Relaxed structures from a DFT study of AlH(N(CH3)3) adsorbed on Pt(111)

They can include metastable forms and reference structures, such as a clean host or a free molecule. Learned potentials proposed many of the starting structures, and made any amorphous part.

A slab (AlC3H10NPt76), relaxed in rev-vdW-DF2 with the first 38 atoms held:
91
Lattice="12.1874 0 0 -6.0937 10.5546 0 0 0 25" pbc="T T F"
Pt 0 0 6
Pt 4.811 0.555 6
Pt 9.622 1.111 6
Pt 2.245 1.667 6
Pt 7.056 2.222 6
Pt -0.321 2.777 6
Pt 4.49 3.333 6
Pt 9.301 3.889 6
Pt 1.924 4.444 6
Pt 6.735 5 6
Pt -0.641 5.555 6
Pt 4.169 6.111 6
Pt -3.207 6.666 6
Pt 1.604 7.222 6
Pt 6.414 7.777 6
Pt -0.962 8.333 6
Pt 3.849 8.888 6
Pt -3.528 9.444 6
Pt 1.283 9.999 6
Pt 3.207 0.37 8.283
Pt 8.018 0.926 8.283
Pt 0.641 1.481 8.283
Pt 5.452 2.037 8.283
Pt 10.263 2.592 8.283
Pt 2.886 3.148 8.283
Pt 7.697 3.703 8.283
Pt 0.321 4.259 8.283
Pt 5.132 4.814 8.283
Pt -2.245 5.37 8.283
Pt 2.566 5.925 8.283
Pt 7.377 6.481 8.283
Pt 0 7.036 8.283
Pt 4.811 7.592 8.283
Pt -2.566 8.147 8.283
Pt 2.245 8.703 8.283
Pt -5.132 9.258 8.283
Pt -0.321 9.814 8.283
Pt 4.49 10.369 8.283
Pt 1.607 0.177 10.544
Pt 6.42 0.744 10.543
Pt 11.226 1.293 10.545
Pt 3.851 1.85 10.54
Pt 1.278 2.959 10.542
Pt 6.104 3.519 10.546
Pt 3.532 4.627 10.54
Pt 0.959 5.739 10.535
Pt 5.783 6.292 10.546
Pt 3.21 7.406 10.537
Pt 0.638 8.517 10.542
Pt 5.458 9.067 10.543
Pt -1.925 9.627 10.545
Pt 2.89 10.187 10.544
Pt 8.666 2.417 10.557
Pt -1.293 4.068 10.553
Pt 8.349 5.184 10.582
Pt -1.616 6.851 10.553
Pt -4.162 7.95 10.557
Pt 0.006 0.011 12.839
Pt 4.817 0.564 12.837
Pt 9.631 1.111 12.848
Pt 2.254 1.676 12.835
Pt 7.065 2.215 12.841
Pt -0.306 2.78 12.847
Pt 4.492 3.336 12.835
Pt 1.935 4.448 12.833
Pt -0.624 5.563 12.804
Pt 4.168 6.122 12.834
Pt 1.614 7.234 12.834
Pt 6.416 7.799 12.842
Pt -0.95 8.346 12.845
Pt 3.853 8.893 12.837
Pt -3.524 9.46 12.849
Pt 1.293 10.002 12.838
Pt 9.327 3.854 12.944
Pt 6.71 5.003 12.864
Pt -3.192 6.723 12.941
Al 8.491 5.214 14.813
H -0.555 4.825 15.43
H -0.86 6.585 15.527
H 7.213 5.037 15.776
C -0.944 5.633 16.067
N -2.368 5.368 16.392
H 10.098 3.269 16.463
H -2.798 7.418 16.7
H -0.353 5.682 16.998
C 9.719 4.071 17.113
C -2.878 6.47 17.25
H 8.669 3.872 17.363
H 8.258 6.282 17.502
H -1.868 4.108 18.037
H -2.279 6.532 18.173

A slab (AlC3H10NPt76), relaxed in rev-vdW-DF2 with the first 38 atoms held:
91
Lattice="12.1874 0 0 -6.0937 10.5546 0 0 0 25" pbc="T T F"
Pt 0 0 6
Pt 4.811 0.555 6
Pt 9.622 1.111 6
Pt 2.245 1.667 6
Pt 7.056 2.222 6
Pt -0.321 2.777 6
Pt 4.49 3.333 6
Pt 9.301 3.889 6
Pt 1.924 4.444 6
Pt 6.735 5 6
Pt -0.641 5.555 6
Pt 4.169 6.111 6
Pt -3.207 6.666 6
Pt 1.604 7.222 6
Pt 6.414 7.777 6
Pt -0.962 8.333 6
Pt 3.849 8.888 6
Pt -3.528 9.444 6
Pt 1.283 9.999 6
Pt 3.207 0.37 8.283
Pt 8.018 0.926 8.283
Pt 0.641 1.481 8.283
Pt 5.452 2.037 8.283
Pt 10.263 2.592 8.283
Pt 2.886 3.148 8.283
Pt 7.697 3.703 8.283
Pt 0.321 4.259 8.283
Pt 5.132 4.814 8.283
Pt -2.245 5.37 8.283
Pt 2.566 5.925 8.283
Pt 7.377 6.481 8.283
Pt 0 7.036 8.283
Pt 4.811 7.592 8.283
Pt -2.566 8.147 8.283
Pt 2.245 8.703 8.283
Pt -5.132 9.258 8.283
Pt -0.321 9.814 8.283
Pt 4.49 10.369 8.283
Pt 1.607 0.182 10.54
Pt 6.423 0.747 10.544
Pt 11.227 1.3 10.539
Pt 3.852 1.85 10.54
Pt 1.282 2.966 10.539
Pt 6.098 3.518 10.546
Pt 3.523 4.627 10.542
Pt 5.776 6.288 10.544
Pt 3.202 7.404 10.542
Pt -4.164 7.954 10.538
Pt 0.643 8.518 10.545
Pt 5.453 9.069 10.538
Pt -1.918 9.623 10.543
Pt 2.89 10.189 10.541
Pt 8.67 2.424 10.556
Pt -1.291 4.086 10.573
Pt 8.346 5.181 10.569
Pt 0.95 5.738 10.554
Pt -1.601 6.844 10.566
Pt 0.005 0.004 12.831
Pt 4.815 0.57 12.834
Pt 9.622 1.117 12.835
Pt 2.256 1.676 12.833
Pt 7.063 2.23 12.845
Pt -0.304 2.778 12.818
Pt 4.494 3.34 12.836
Pt 1.934 4.459 12.845
Pt 4.171 6.123 12.836
Pt 1.611 7.231 12.844
Pt 6.416 7.787 12.833
Pt -0.951 8.359 12.847
Pt 3.853 8.896 12.834
Pt -3.523 9.454 12.833
Pt 1.289 10.008 12.838
Pt 6.722 5.008 12.85
Pt -0.603 5.579 12.94
Pt -3.217 6.696 12.87
Pt 9.279 3.868 12.957
Al -2.135 5.246 14.837
H -0.124 2.773 15.268
H 10.448 2.184 15.749
H -2.807 6.335 15.811
H 0.64 4.947 15.967
C -0.87 2.766 16.08
N -1.283 4.158 16.387
C -0.089 4.949 16.79
H -0.424 2.302 16.977
H -0.391 5.984 17.004
H 9.036 3.556 17.186
C -2.266 4.125 17.502
H 0.367 4.507 17.692
H -2.568 5.147 17.757
H -1.814 3.635 18.38

A slab (AlC3H10NPt76), relaxed in rev-vdW-DF2 with the first 38 atoms held:
91
Lattice="12.1874 0 0 -6.0937 10.5546 0 0 0 25" pbc="T T F"
Pt 0 0 6
Pt 4.811 0.555 6
Pt 9.622 1.111 6
Pt 2.245 1.667 6
Pt 7.056 2.222 6
Pt -0.321 2.777 6
Pt 4.49 3.333 6
Pt 9.301 3.889 6
Pt 1.924 4.444 6
Pt 6.735 5 6
Pt -0.641 5.555 6
Pt 4.169 6.111 6
Pt -3.207 6.666 6
Pt 1.604 7.222 6
Pt 6.414 7.777 6
Pt -0.962 8.333 6
Pt 3.849 8.888 6
Pt -3.528 9.444 6
Pt 1.283 9.999 6
Pt 3.207 0.37 8.283
Pt 8.018 0.926 8.283
Pt 0.641 1.481 8.283
Pt 5.452 2.037 8.283
Pt 10.263 2.592 8.283
Pt 2.886 3.148 8.283
Pt 7.697 3.703 8.283
Pt 0.321 4.259 8.283
Pt 5.132 4.814 8.283
Pt -2.245 5.37 8.283
Pt 2.566 5.925 8.283
Pt 7.377 6.481 8.283
Pt 0 7.036 8.283
Pt 4.811 7.592 8.283
Pt -2.566 8.147 8.283
Pt 2.245 8.703 8.283
Pt -5.132 9.258 8.283
Pt -0.321 9.814 8.283
Pt 4.49 10.369 8.283
Pt 1.61 0.179 10.542
Pt 6.415 0.739 10.546
Pt 11.229 1.3 10.544
Pt 3.852 1.845 10.544
Pt 8.665 2.411 10.543
Pt 1.284 2.959 10.544
Pt 6.097 3.517 10.54
Pt 3.523 4.626 10.541
Pt 8.35 5.186 10.547
Pt 5.778 6.294 10.54
Pt 3.204 7.406 10.536
Pt -4.158 7.958 10.546
Pt 5.456 9.072 10.537
Pt 2.883 10.185 10.543
Pt -1.276 4.084 10.557
Pt 0.951 5.736 10.555
Pt -1.593 6.85 10.581
Pt 0.631 8.518 10.552
Pt -1.917 9.617 10.556
Pt 0.006 0.005 12.837
Pt 4.815 0.573 12.848
Pt 9.632 1.115 12.838
Pt 2.251 1.678 12.838
Pt 7.062 2.232 12.837
Pt -0.311 2.779 12.848
Pt 4.499 3.343 12.835
Pt 9.309 3.882 12.842
Pt 1.94 4.448 12.843
Pt 6.738 5.004 12.835
Pt 4.18 6.116 12.832
Pt 1.622 7.236 12.808
Pt 6.414 7.789 12.834
Pt 3.86 8.902 12.834
Pt -3.525 9.466 12.84
Pt 1.295 10.015 12.847
Pt -0.617 5.52 12.947
Pt -3.23 6.671 12.866
Pt -0.946 8.388 12.936
Al -1.441 6.881 14.816
H 1.651 7.625 15.303
H 1.509 5.882 15.674
H -2.724 6.812 15.784
C 1.343 6.893 16.068
H -0.002 9.179 16.116
N -0.095 7.079 16.382
C -0.312 8.461 16.888
H -0.339 5.076 17.026
H 1.947 7.045 16.979
H -1.379 8.606 17.111
C -0.486 6.09 17.421
H -1.543 6.227 17.68
H 0.28 8.622 17.804
H 0.141 6.226 18.317

A slab (AlC3H10NPt76), relaxed in rev-vdW-DF2 with the first 38 atoms held:
91
Lattice="12.1874 0 0 -6.0937 10.5546 0 0 0 25" pbc="T T F"
Pt 0 0 6
Pt 4.811 0.555 6
Pt 9.622 1.111 6
Pt 2.245 1.667 6
Pt 7.056 2.222 6
Pt -0.321 2.777 6
Pt 4.49 3.333 6
Pt 9.301 3.889 6
Pt 1.924 4.444 6
Pt 6.735 5 6
Pt -0.641 5.555 6
Pt 4.169 6.111 6
Pt -3.207 6.666 6
Pt 1.604 7.222 6
Pt 6.414 7.777 6
Pt -0.962 8.333 6
Pt 3.849 8.888 6
Pt -3.528 9.444 6
Pt 1.283 9.999 6
Pt 3.207 0.37 8.283
Pt 8.018 0.926 8.283
Pt 0.641 1.481 8.283
Pt 5.452 2.037 8.283
Pt 10.263 2.592 8.283
Pt 2.886 3.148 8.283
Pt 7.697 3.703 8.283
Pt 0.321 4.259 8.283
Pt 5.132 4.814 8.283
Pt -2.245 5.37 8.283
Pt 2.566 5.925 8.283
Pt 7.377 6.481 8.283
Pt 0 7.036 8.283
Pt 4.811 7.592 8.283
Pt -2.566 8.147 8.283
Pt 2.245 8.703 8.283
Pt -5.132 9.258 8.283
Pt -0.321 9.814 8.283
Pt 4.49 10.369 8.283
Pt 6.419 0.738 10.54
Pt 3.845 1.85 10.536
Pt 8.67 2.402 10.546
Pt 6.097 3.517 10.538
Pt 3.525 4.629 10.543
Pt 8.345 5.178 10.542
Pt 0.963 5.739 10.546
Pt 5.777 6.299 10.544
Pt -1.6 6.844 10.544
Pt 3.213 7.41 10.543
Pt -4.169 7.959 10.543
Pt 0.644 8.517 10.54
Pt -1.929 9.626 10.541
Pt 2.897 10.185 10.547
Pt 1.592 0.182 10.555
Pt 11.236 1.295 10.581
Pt 1.273 2.963 10.552
Pt -1.276 4.062 10.556
Pt 5.459 9.083 10.557
Pt 4.821 0.561 12.832
Pt 2.263 1.681 12.81
Pt 7.055 2.234 12.834
Pt 4.501 3.347 12.835
Pt 9.304 3.911 12.84
Pt 1.936 4.46 12.848
Pt 6.741 5.004 12.837
Pt -0.637 5.572 12.848
Pt 4.18 6.115 12.838
Pt -3.201 6.677 12.838
Pt 1.61 7.231 12.837
Pt 6.424 7.778 12.848
Pt -0.953 8.343 12.835
Pt 3.857 8.881 12.843
Pt -3.513 9.447 12.842
Pt 1.285 10.003 12.835
Pt 9.599 1.115 12.866
Pt -0.305 2.832 12.934
Pt -6.071 10.52 12.948
Al 11.389 1.326 14.818
H 2.324 1.94 15.279
H 2.094 0.225 15.724
H 10.105 1.271 15.785
H 0.75 3.61 16.012
C 1.98 1.259 16.075
N 0.553 1.531 16.379
C 0.405 2.945 16.817
H 2.592 1.42 16.979
H -0.653 3.153 17.031
H 6.305 10.131 17.124
C 0.118 0.616 17.467
H 11.258 0.818 17.72
H 1.004 3.121 17.726
H 0.755 0.765 18.354

A slab (AlC3H10NPt76), relaxed in rev-vdW-DF2 with the first 38 atoms held:
91
Lattice="12.1874 0 0 -6.0937 10.5546 0 0 0 25" pbc="T T F"
Pt 0 0 6
Pt 4.811 0.555 6
Pt 9.622 1.111 6
Pt 2.245 1.667 6
Pt 7.056 2.222 6
Pt -0.321 2.777 6
Pt 4.49 3.333 6
Pt 9.301 3.889 6
Pt 1.924 4.444 6
Pt 6.735 5 6
Pt -0.641 5.555 6
Pt 4.169 6.111 6
Pt -3.207 6.666 6
Pt 1.604 7.222 6
Pt 6.414 7.777 6
Pt -0.962 8.333 6
Pt 3.849 8.888 6
Pt -3.528 9.444 6
Pt 1.283 9.999 6
Pt 3.207 0.37 8.283
Pt 8.018 0.926 8.283
Pt 0.641 1.481 8.283
Pt 5.452 2.037 8.283
Pt 10.263 2.592 8.283
Pt 2.886 3.148 8.283
Pt 7.697 3.703 8.283
Pt 0.321 4.259 8.283
Pt 5.132 4.814 8.283
Pt -2.245 5.37 8.283
Pt 2.566 5.925 8.283
Pt 7.377 6.481 8.283
Pt 0 7.036 8.283
Pt 4.811 7.592 8.283
Pt -2.566 8.147 8.283
Pt 2.245 8.703 8.283
Pt -5.132 9.258 8.283
Pt -0.321 9.814 8.283
Pt 4.49 10.369 8.283
Pt 1.605 0.176 10.546
Pt 6.418 0.738 10.538
Pt 11.231 1.289 10.542
Pt 3.85 1.849 10.541
Pt 8.667 2.41 10.543
Pt 1.286 2.962 10.54
Pt 6.101 3.522 10.537
Pt -1.279 4.074 10.545
Pt 3.534 4.634 10.543
Pt 0.959 5.74 10.543
Pt 3.21 7.407 10.545
Pt 0.64 8.514 10.542
Pt -1.926 9.622 10.545
Pt 2.894 10.179 10.543
Pt 8.351 5.195 10.55
Pt 5.781 6.309 10.553
Pt -1.611 6.851 10.557
Pt -4.169 7.955 10.582
Pt 5.463 9.063 10.558
Pt -0.004 0.018 12.843
Pt 4.826 0.568 12.834
Pt 9.627 1.117 12.84
Pt 2.25 1.685 12.836
Pt 7.068 2.224 12.834
Pt -0.312 2.788 12.837
Pt 4.496 3.342 12.833
Pt 9.314 3.888 12.846
Pt 1.933 4.453 12.835
Pt 6.745 4.996 12.805
Pt -0.624 5.561 12.848
Pt 4.172 6.115 12.844
Pt 1.616 7.229 12.84
Pt -0.939 8.338 12.841
Pt 3.849 8.9 12.849
Pt 1.292 10.011 12.835
Pt -3.165 6.643 12.94
Pt 6.379 7.79 12.944
Pt -3.506 9.487 12.863
Al -4.216 7.841 14.812
H 7.3 4.74 15.37
H 5.759 5.62 15.585
H -3.66 9.004 15.776
C 6.712 5.358 16.064
H -2.847 5.617 16.315
N 7.463 6.596 16.387
H 5.706 7.689 16.84
H 6.519 4.787 16.989
C -3.427 6.231 17.018
H -2.865 7.145 17.253
C 6.653 7.416 17.326
H 7.203 8.328 17.586
H 8.58 5.66 17.944
H 6.439 6.835 18.238

A slab (AlC3H10NPt76), relaxed in rev-vdW-DF2 with the first 38 atoms held:
91
Lattice="12.1874 0 0 -6.0937 10.5546 0 0 0 25" pbc="T T F"
Pt 0 0 6
Pt 4.811 0.555 6
Pt 9.622 1.111 6
Pt 2.245 1.667 6
Pt 7.056 2.222 6
Pt -0.321 2.777 6
Pt 4.49 3.333 6
Pt 9.301 3.889 6
Pt 1.924 4.444 6
Pt 6.735 5 6
Pt -0.641 5.555 6
Pt 4.169 6.111 6
Pt -3.207 6.666 6
Pt 1.604 7.222 6
Pt 6.414 7.777 6
Pt -0.962 8.333 6
Pt 3.849 8.888 6
Pt -3.528 9.444 6
Pt 1.283 9.999 6
Pt 3.207 0.37 8.283
Pt 8.018 0.926 8.283
Pt 0.641 1.481 8.283
Pt 5.452 2.037 8.283
Pt 10.263 2.592 8.283
Pt 2.886 3.148 8.283
Pt 7.697 3.703 8.283
Pt 0.321 4.259 8.283
Pt 5.132 4.814 8.283
Pt -2.245 5.37 8.283
Pt 2.566 5.925 8.283
Pt 7.377 6.481 8.283
Pt 0 7.036 8.283
Pt 4.811 7.592 8.283
Pt -2.566 8.147 8.283
Pt 2.245 8.703 8.283
Pt -5.132 9.258 8.283
Pt -0.321 9.814 8.283
Pt 4.49 10.369 8.283
Pt 1.602 0.191 10.537
Pt 11.219 1.305 10.534
Pt 3.856 1.855 10.546
Pt 1.282 2.968 10.536
Pt -1.292 4.073 10.542
Pt 3.532 4.635 10.536
Pt 8.333 5.183 10.546
Pt 0.96 5.746 10.535
Pt 5.767 6.299 10.536
Pt -1.611 6.854 10.539
Pt 3.202 7.422 10.547
Pt -4.178 7.968 10.539
Pt 0.636 8.523 10.528
Pt 5.44 9.085 10.545
Pt -1.921 9.637 10.542
Pt 6.428 0.758 10.599
Pt 8.641 2.403 10.603
Pt 6.105 3.506 10.581
Pt 2.878 10.202 10.575
Pt 0.031 0.019 12.842
Pt 4.769 0.56 12.843
Pt 2.242 1.692 12.839
Pt -0.295 2.812 12.844
Pt 4.424 3.387 12.843
Pt 9.316 3.949 12.841
Pt 1.911 4.469 12.835
Pt 6.712 5.094 12.841
Pt -0.643 5.574 12.836
Pt 4.155 6.144 12.845
Pt -3.219 6.697 12.839
Pt 1.592 7.208 12.842
Pt 6.404 7.821 12.84
Pt -0.992 8.329 12.841
Pt -3.539 9.46 12.837
Pt 9.75 1.156 12.891
Pt 3.853 8.897 12.859
Pt 1.22 9.893 12.87
Pt 6.965 2.361 13.026
Al 8.088 0.824 14.515
H 6.757 2.655 14.577
H 2.488 9.041 16.183
H 0.218 9.912 16.326
H 3.883 10.134 16.394
N 8.075 0.531 16.472
H 6.032 1.087 16.672
C 2.864 9.911 16.739
H 9.604 1.96 16.82
C 6.676 0.226 16.892
H 7.937 2.594 16.958
C 8.589 1.737 17.177
H 2.869 9.696 17.82
H 6.656 0.009 17.972
H 8.608 1.554 18.262
